Relaxed structures: amorphous Si58Al24B18 oxide

A learned potential made each cell by melting and quenching, and DFT then relaxed it at 0 K.

A cell of the glass, with its volume free (Al9B7O66Si21), relaxed in r2SCAN+rVV10:
103
Lattice="11.3796 0 0 0 11.3796 0 0 0 11.3796" pbc="T T T"
O 5.973 4.095 0.015
Al 7.251 2.901 0.063
O 7.597 6.223 0.135
O 9.024 9.012 0.072
O 2.243 8.122 0.735
O 6.266 8.643 0.719
Al 7.883 8.03 0.808
O 2.354 10.668 0.877
O 0.24 6.697 1.042
O 0.891 2.21 1.059
O 7.415 1.939 1.404
Si 1.416 7.375 1.91
O 4.658 10.604 2.07
Si 3.095 11.075 2.246
O 2.998 1.277 2.427
O 8.272 7.765 2.441
Si 1.636 2.189 2.495
O 7.351 10.943 2.471
Si 7.862 1.16 2.717
O 2.118 3.701 2.762
O 2.253 6.286 2.752
Si 5.967 10.346 2.905
O 9.417 1.124 3.031
O 0.866 8.397 3.049
O 6.238 6.255 3.082
O 4.292 4.94 3.518
Si 2.665 4.946 3.576
Si 7.237 7.455 3.579
O 2.558 10.297 3.565
O 0.728 1.596 3.662
O 6.129 8.848 3.776
B 5.253 5.789 3.915
O 7.021 1.723 3.971
Al 10.497 1.7 4.235
Si 1.578 9.218 4.255
O 10.234 3.476 4.397
O 5.606 10.855 4.518
B 9.994 4.541 4.996
O 7.897 7.4 4.986
O 2.087 4.873 5.093
B 5.792 9.569 5.063
O 5.294 6.302 5.19
O 2.479 8.263 5.231
O 0.405 9.904 5.152
Al 6.433 0.925 5.356
O 9.718 5.629 5.54
O 10.164 1.124 5.862
O 7.685 0.062 6.208
O 5.238 1.753 6.231
O 5.688 9.212 6.28
Al 8.601 6.76 6.412
B 0.031 10.193 6.42
Si 2.092 4.855 6.733
Si 5.609 5.797 6.677
O 9.971 10.093 6.707
Si 9.166 0.268 6.752
O 7.357 5.472 6.826
Si 2.455 7.871 6.821
O 4.999 4.345 6.874
O 2.906 6.308 7.057
O 0.569 5.226 7.284
O 0.884 7.85 7.276
Si 5.393 2.827 7.396
O 2.466 3.46 7.399
O 7.935 8.208 7.402
O 0.789 10.51 7.463
O 7.015 3.009 7.672
O 5.389 6.952 7.712
O 9.984 7.073 7.661
O 3.054 9.133 7.673
Al 6.236 8.449 7.772
Al 9.473 8.799 7.923
Si 0.148 6.602 7.999
Si 7.656 4.412 8.096
O 9.064 0.726 8.317
O 2.783 0.449 8.366
Si 2.157 10.376 8.369
O 9.197 4.214 8.466
Al 2.917 2.202 8.63
O 4.641 2.481 8.74
O 6.872 5.193 9.274
O 6.245 8.903 9.433
O 9.89 9.534 9.355
B 8.524 0.738 9.581
O 0.509 6.631 9.585
Al 9.489 3.154 9.813
O 1.736 9.787 9.854
O 8.09 2.015 10.042
O 2.173 2.587 10.131
O 10.911 2.347 10.177
B 9.139 9.86 10.43
O 8.476 11.101 10.456
Si 6.207 5.521 10.72
O 5.176 6.744 10.694
Si 5.432 8.409 10.729
O 9.809 6.094 10.848
O 4.068 9.234 10.753
Si 0.858 2.858 10.953
Si 0.049 5.966 10.998
O 0.601 4.484 11.124
O 8.685 4.068 11.225
B 8.731 5.439 11.233
Si 2.55 9.444 11.213

A cell of the glass, with its volume free (Al8B6O63Si21), relaxed in r2SCAN+rVV10:
98
Lattice="11.1184 0 0 0 11.1184 0 0 0 11.1184" pbc="T T T"
Si 4.033 6.686 0.151
Si 5.359 2.028 0.288
O 5.259 5.699 0.472
O 0.562 5.812 0.73
B 5.775 4.56 0.947
O 5.011 3.415 1.033
Al 0.786 0.972 1.08
O 8.009 7.166 1.07
Si 8.318 5.62 1.238
O 7.101 4.553 1.298
O 6.628 9.902 1.273
O 2.129 4.151 1.427
O 10.565 11.024 1.355
B 6.733 0.077 1.51
O 5.479 0.86 1.53
O 2.546 1.155 1.628
B 1.074 4.97 1.643
O 3.364 7.113 1.572
O 3.853 9.715 1.593
O 7.921 0.68 1.781
Al 7.452 8.533 1.958
Al 3.856 0.173 2.273
Si 4.07 8.335 2.347
Si 9.292 11.052 2.316
Al 2.227 2.763 2.44
O 0.506 2.106 2.524
O 9.271 5.332 2.492
O 5.716 7.892 2.49
O 8.882 9.489 2.701
O 0.437 4.801 2.905
B 10.222 4.561 3.09
B 6.321 7.145 3.537
O 9.647 0.781 3.651
O 7.591 7.63 3.724
Si 10.622 2.045 3.85
O 9.844 3.472 3.849
O 3.13 2.734 3.861
O 3.645 8.503 3.885
O 3.807 0.005 4.007
O 5.726 6.055 4.008
Al 8.954 8.659 4.335
O 10.441 7.97 4.815
Si 4.14 9.775 4.808
O 5.76 9.693 4.95
O 0.328 1.751 5.193
Si 3.538 3.147 5.337
O 3.815 4.742 5.348
O 8.34 9.828 5.408
Si 5.111 5.702 5.487
O 1.824 7.461 5.745
O 4.917 2.462 5.831
O 4.539 7.112 6.012
Si 6.91 10.197 5.987
Si 0.241 7.616 6.078
O 6.75 0.685 6.221
O 3.454 9.454 6.257
O 2.408 2.733 6.428
O 6.288 5.088 6.359
Si 3.196 7.853 6.523
Si 0.868 2.29 6.616
O 10.887 6.162 6.657
Si 5.686 1.638 6.958
O 11.094 3.597 6.972
O 0.115 8.682 7.29
O 6.685 9.47 7.412
Si 0.28 5.013 7.631
O 0.663 1.248 7.809
O 4.657 0.819 7.886
O 6.5 2.681 7.977
Al 6.153 4.534 7.978
O 3.098 7.358 8.065
O 1.786 5.113 8.172
O 4.513 4.997 8.433
O 8.992 8.96 8.611
Si 3.163 5.84 8.684
Si 10.592 8.907 8.765
Si 7.579 9.703 8.753
O 7.543 5.049 8.91
O 7.777 0.163 8.991
O 10.411 5.11 8.997
O 2.501 11.088 9.121
Si 0.966 0.489 9.213
Al 7.625 1.844 9.247
Si 4.036 0.348 9.303
O 0.015 10.314 9.327
O 9.011 2.89 9.39
Si 8.9 4.464 9.481
O 10.947 7.705 9.775
O 6.764 8.861 9.889
O 4.857 10.222 9.862
B 5.431 9.019 10.133
O 2.956 6.04 10.279
O 4.191 1.555 10.402
O 0.789 1.391 10.531
Al 10.777 6.192 10.493
O 4.686 7.991 10.606
O 6.761 2.097 10.708
O 9.19 5.25 10.959

A cell of the glass, with its volume free (Al9B7O66Si21), relaxed in r2SCAN+rVV10:
103
Lattice="11.1145 0 0 0 11.1145 0 0 0 11.1145" pbc="T T T"
Si 1.295 5.921 0.408
O 4.418 0.272 0.468
Si 8.534 3.929 0.529
O 9.353 8.623 0.75
Si 3.344 10.338 1.021
O 1.895 7.19 1.219
Al 7.309 10.229 1.248
O 9.544 4.873 1.35
Si 6.525 1.985 1.389
O 0.765 4.94 1.582
O 6.099 9.043 1.586
O 7.961 2.816 1.699
B 10.731 4.258 1.801
O 6.802 0.565 2.028
O 5.304 2.788 2.036
O 3.772 8.975 2.032
B 9.399 8.726 2.071
O 2.368 11.094 2.062
B 5.147 8.395 2.198
O 10.686 3.044 2.381
O 8.597 9.775 2.607
Al 2.351 7.914 2.652
O 10.216 7.963 2.829
O 5.243 7.268 2.968
O 4.198 4.812 3.149
O 3.016 2.356 3.246
Al 9.226 2.606 3.193
Si 4.405 3.214 3.293
Si 2.724 0.765 3.448
O 9.206 0.976 3.769
Si 4.474 6.189 3.94
O 2.98 6.938 4.009
O 1.314 8.443 4.095
Si 8.843 10.592 4.129
O 4.027 0.142 4.167
O 8.92 3.943 4.264
Si 10.77 8.306 4.313
O 1.457 0.425 4.426
O 5.259 2.879 4.624
O 10.113 9.718 4.707
B 2.355 7.752 5.146
O 7.604 10.368 5.104
O 10.52 7.064 5.303
O 5.01 5.977 5.419
B 8.315 3.98 5.453
O 3.258 8.712 5.622
Al 4.333 0.25 5.844
O 7.666 2.789 5.845
Si 1.31 0.912 5.949
O 0.933 2.467 5.893
O 2.928 4.263 5.895
Si 6.087 2.643 6.005
O 1.787 7.017 6.176
O 5.849 1.05 6.32
O 8.196 5.077 6.275
Si 0.313 6.424 6.503
Si 1.625 3.717 6.624
Al 4.374 4.882 6.642
O 5.123 9.918 6.589
Al 6.806 10.614 6.61
O 2.862 0.859 6.672
O 0.452 4.828 6.67
O 0.283 0.12 6.897
O 5.432 3.585 7.109
Si 4 8.831 7.06
B 8.034 5.001 7.662
O 4.673 7.542 7.739
O 10.855 6.921 7.894
O 2.184 3.127 8.118
O 3.01 9.53 8.148
O 7.57 10.245 8.069
O 8.74 3.979 8.263
O 10.567 2.117 8.44
O 3.768 5.245 8.353
O 7.306 5.864 8.381
Si 0.007 0.581 8.479
Al 2.883 1.386 8.525
O 4.494 0.692 8.922
O 8.078 1.48 8.972
Si 9.169 2.678 9.051
Si 4.176 6.693 9.059
O 1.471 0.581 9.151
O 9.956 10.813 9.16
O 0.712 8.843 9.339
Si 8.319 10.993 9.278
Si 10.841 7.555 9.363
Al 2.968 4.037 9.476
Si 2.294 8.956 9.495
O 2.866 7.447 9.612
O 9.332 8.022 9.604
O 3.579 2.532 10.147
Al 6.9 6.023 10.082
O 5.216 6.421 10.191
Si 4.738 1.365 10.37
O 0.15 6.487 10.501
O 9.416 3.036 10.618
O 2.314 5.034 10.658
O 7.787 10.537 10.729
B 8.718 7.949 10.823
O 6.152 1.947 10.905
O 2.613 9.711 10.879
O 7.272 4.59 10.986
O 7.604 7.292 11.029

A cell of the glass, with its volume free (Al8B6O63Si21), relaxed in r2SCAN+rVV10:
98
Lattice="11.2469 0 0 0 11.2469 0 0 0 11.2469" pbc="T T T"
B 4.282 10.611 0.093
Si 1.953 0.924 0.335
O 10.12 5.056 0.497
B 10.274 3.725 0.592
O 5.233 0.076 0.718
O 3.392 6.973 0.726
O 0.278 7.292 0.807
Al 1.802 7.982 0.8
O 2.5 2.268 1.047
O 5.008 4.579 1.024
Al 6.852 10.909 0.983
O 8.891 7.225 1.1
Al 8.539 8.874 1.071
O 8.066 0.882 1.244
O 11.22 3.093 1.297
Si 10.286 6.436 1.332
O 1.072 0.041 1.364
Al 3.557 5.389 1.568
O 9.752 9.93 1.624
O 1.981 4.755 1.69
Si 1.468 3.245 1.874
O 2.388 9.129 1.941
O 7.037 9.4 1.971
Si 5.543 4.224 2.491
Si 1.64 10.384 2.612
O 5.698 2.673 2.941
O 10.526 6.105 2.918
O 6.848 5.048 2.965
O 6.332 7.366 2.962
B 6.337 8.732 2.988
Si 10.103 10.325 3.136
O 4.197 4.839 3.32
B 7.152 6.335 3.33
O 1.351 2.659 3.363
O 2.545 0.17 3.483
O 0.383 9.817 3.462
O 10.076 0.622 3.598
O 5.612 9.435 3.87
O 9.281 4.078 3.999
O 8.25 6.556 4.099
O 9.074 9.475 4.099
Si 9.619 5.669 4.173
Si 2.091 1.527 4.305
Si 5.99 2.146 4.46
O 5.513 0.652 4.74
O 7.603 2.094 4.655
O 3.371 2.337 4.806
Al 3.804 3.998 4.886
Al 10.62 0.842 5.232
Si 8.605 3.231 5.181
Si 5.745 10.363 5.203
O 1.049 1.103 5.442
O 5.481 3.444 5.421
O 10.314 5.811 5.609
Si 8.79 9.792 5.675
O 7.216 10.155 5.818
O 9.875 2.389 5.927
O 2.972 5.04 5.911
O 9.742 10.968 6.218
O 7.927 4.108 6.329
O 4.604 9.992 6.264
O 9.139 8.477 6.545
Al 6.32 3.868 6.991
B 2.413 5.591 7.005
O 4.955 7.817 7.149
B 4.219 9.003 7.14
Si 10.758 5.579 7.151
O 1.084 5.746 7.171
Si 10.058 2.606 7.582
O 5.697 5.291 7.732
O 0.387 8.481 7.735
O 6.17 2.298 7.815
O 10.516 4.103 7.775
Si 10.071 8.207 7.836
O 3.168 6.065 8.045
O 3.18 9.209 7.97
O 11.079 1.49 8.132
Si 4.726 6.502 8.097
O 9.941 6.603 8.108
O 8.679 2.296 8.288
O 7.567 11.15 8.535
Si 7.297 1.549 8.635
Al 1.643 9.122 8.734
O 9.371 9.116 9.044
O 0.699 10.456 9.348
Si 0.029 0.613 9.472
Si 8.548 10.365 9.56
O 4.824 7.033 9.664
O 9.612 0.393 10.157
O 7.232 1.696 10.261
O 2.273 8.284 10.283
O 0.904 1.497 10.472
Si 3.872 7.885 10.614
O 7.792 9.893 10.939
O 4.576 9.275 11.032
O 3.097 11.197 10.96
O 9.386 2.929 11.138
Si 8.578 1.58 11.162

A cell of the glass, with its volume free (Al9B7O66Si21), relaxed in r2SCAN+rVV10:
103
Lattice="11.4364 0 0 0 11.4364 0 0 0 11.4364" pbc="T T T"
Si 7.374 6.313 0.088
O 10.245 10.31 0.05
O 1.246 5.316 0.161
O 7.274 2.437 0.29
O 2.354 3.04 0.267
O 1.827 10.324 0.329
Si 3.284 10.888 0.713
Si 10.844 8.995 0.799
Si 3.599 2.293 0.997
O 9.617 7.941 0.984
O 8.474 0.231 1.391
O 4.139 9.724 1.369
O 3.138 0.82 1.51
O 8.086 6.245 1.567
Al 7.912 1.891 1.791
Si 0.927 5.158 1.76
O 6.318 10.496 1.824
B 9.009 7.175 1.913
B 5.404 9.528 1.91
O 0.089 3.829 2.051
O 4.309 3.04 2.181
O 11.261 9.42 2.329
O 9.166 2.885 2.359
O 0.411 6.524 2.482
O 5.703 8.323 2.462
O 11.257 1.212 2.575
O 2.334 5.083 2.624
O 5.067 5.771 2.678
Si 10.679 2.703 2.835
Al 3.962 4.487 3.02
O 3.193 7.695 2.988
Al 7.577 10.817 3.013
Al 10.922 11.074 3.06
Si 4.725 7.256 3.179
O 9.294 7.442 3.279
O 7.186 1.218 3.364
Al 1.903 6.686 3.472
O 9.281 10.386 3.454
Al 10.256 8.957 3.963
O 6.928 9.949 4.404
O 10.728 2.92 4.469
O 0.021 10.244 4.577
O 3.734 4.323 4.727
Si 9.108 6.696 4.8
O 5.062 7.282 4.788
Si 6.957 1.819 4.908
O 9.554 5.181 4.856
O 5.571 2.578 5.163
O 8.134 2.898 5.153
O 1.766 6.695 5.159
O 7.62 6.921 5.267
Si 9.582 3.61 5.363
O 10.146 7.832 5.452
O 2.058 10.695 5.683
Si 4.805 3.863 5.792
Si 6.103 6.611 5.779
B 0.774 10.236 5.769
O 4.711 10.444 5.759
Si 6.33 10.49 5.763
O 6.948 0.57 5.94
O 5.958 5.026 6.025
Si 3.321 10.075 6.524
Si 2.275 7.065 6.641
O 3.106 8.472 6.629
O 0.19 9.701 6.851
O 9.787 3.552 6.955
O 6.893 9.648 7.082
O 5.992 7.404 7.195
Al 11.041 8.106 7.164
O 4.17 3.569 7.275
O 3.306 6 7.331
O 0.94 7.113 7.523
B 6.68 8.456 7.639
Al 8.54 3.981 8.032
O 8.284 5.664 7.957
O 3.413 10.693 7.999
Si 3.699 4.766 8.277
O 9.888 7.75 8.389
Si 8.672 6.896 8.897
O 7.45 8.122 8.87
O 7.753 2.959 9.103
O 4.993 5.118 9.239
O 2.488 4.355 9.31
Al 3.823 9.898 9.432
O 5.415 9.274 9.528
O 6.159 0.897 9.856
O 2.636 8.836 10.115
Si 7.479 1.86 10.242
O 8.775 0.84 10.286
Si 6.749 8.879 10.25
O 8.59 6.356 10.421
B 4.997 0.96 10.539
B 5.067 5.134 10.609
O 4.091 11.274 10.674
O 7.76 9.967 10.796
Si 2.464 4.473 10.93
B 1.704 9.134 11.022
O 4.638 2.076 11.185
O 6.293 5.177 11.233
O 6.595 7.727 11.347
O 0.584 8.388 11.316
Si 8.819 11.058 11.348
O 3.921 5.095 11.363

A cell of the glass, with its volume free (Al9B7O66Si21), relaxed in r2SCAN+rVV10:
103
Lattice="11.1999 0 0 0 11.1999 0 0 0 11.1999" pbc="T T T"
Si 3.831 5.171 0.289
Si 1.64 7.365 0.739
O 0.038 1.651 0.81
O 6.485 10.771 0.835
O 9.64 3.833 1.037
Si 8.181 4.495 0.992
B 3.925 1.378 1.131
O 2.641 1.996 1.104
O 3.145 6.566 1.193
O 6.854 3.715 1.374
O 4.061 4.08 1.534
Si 10.811 2.931 1.709
O 8.166 5.93 1.667
O 7.002 8.393 1.66
O 0.921 3.829 1.991
Si 6.529 9.836 2.143
O 1.149 7.739 2.221
O 4.3 1 2.361
Al 2.547 3.421 2.42
Al 5.672 4.446 2.399
Al 8.107 7.433 2.524
O 5.278 6.165 2.618
O 9.747 7.967 2.68
O 5.01 9.777 2.746
Si 3.769 6.587 2.906
O 10.178 2.351 3.088
Si 11.142 7.619 3.292
O 7.51 10.44 3.252
Si 4.151 10.97 3.438
O 2.928 5.299 3.467
O 3.371 7.807 3.795
O 2.673 10.457 3.771
O 8.657 3.973 3.885
B 9.838 3.299 4.003
O 6.049 3.878 3.971
O 11.166 6.179 4.035
O 2.858 2.978 4.09
O 7.701 7.873 4.396
O 0.489 8.719 4.466
Al 2.374 8.971 4.602
O 4.823 0.296 4.795
Si 7.348 4.204 4.811
Al 7.924 9.759 4.765
O 10.757 3.675 4.934
Si 3 4.381 4.884
O 9.609 9.776 5.06
Si 0.156 5.134 5.254
O 7.395 5.731 5.4
B 7.737 7.025 5.479
B 10.772 9.342 5.459
O 1.681 4.916 5.688
O 4.276 4.703 5.793
O 6.915 10.432 6.015
O 7.565 3.266 6.097
Si 5.565 0.089 6.191
O 2.492 8.778 6.318
O 10.498 5.747 6.494
O 8.131 7.575 6.703
O 0.001 9.389 6.742
O 5.696 1.595 6.815
Si 6.84 2.569 7.336
O 4.605 10.549 7.291
Al 4.457 4.574 7.494
Si 1.394 8.897 7.473
Si 10.379 5.353 8.035
O 7.933 1.707 8.128
O 3.151 3.807 8.166
O 6.104 3.807 8.232
O 9.065 4.43 8.329
O 5.03 6.09 8.278
O 1.093 7.568 8.334
Si 8.394 7.615 8.283
B 5.767 7.183 8.5
O 5.538 8.474 8.459
O 1.692 10.018 8.628
Si 5.017 9.995 8.731
O 0.423 4.811 8.8
O 9.778 6.801 8.76
O 8.459 9.104 8.846
O 7.105 6.751 8.949
Al 1.885 3.948 9.278
O 6.1 10.966 9.432
Al 6.402 5.075 9.533
Si 8.525 1.37 9.594
B 8.922 3.855 9.561
B 9.454 9.813 9.55
Al 0.025 7.597 9.699
O 9.292 11.173 9.7
O 1.449 2.386 9.887
O 9.477 2.672 9.876
O 3.905 9.909 9.882
O 10.502 9.143 10.047
Si 2.314 9.944 10.11
O 7.988 4.549 10.407
O 2.585 4.842 10.621
O 7.315 1.591 10.654
O 5.268 5.389 10.821
Si 6.101 0.546 10.867
O 2.064 8.621 11.023
O 1.826 11.178 10.998
O 0.486 6.662 11.096
O 4.675 1.302 11.197
Si 1.424 1.522 11.189
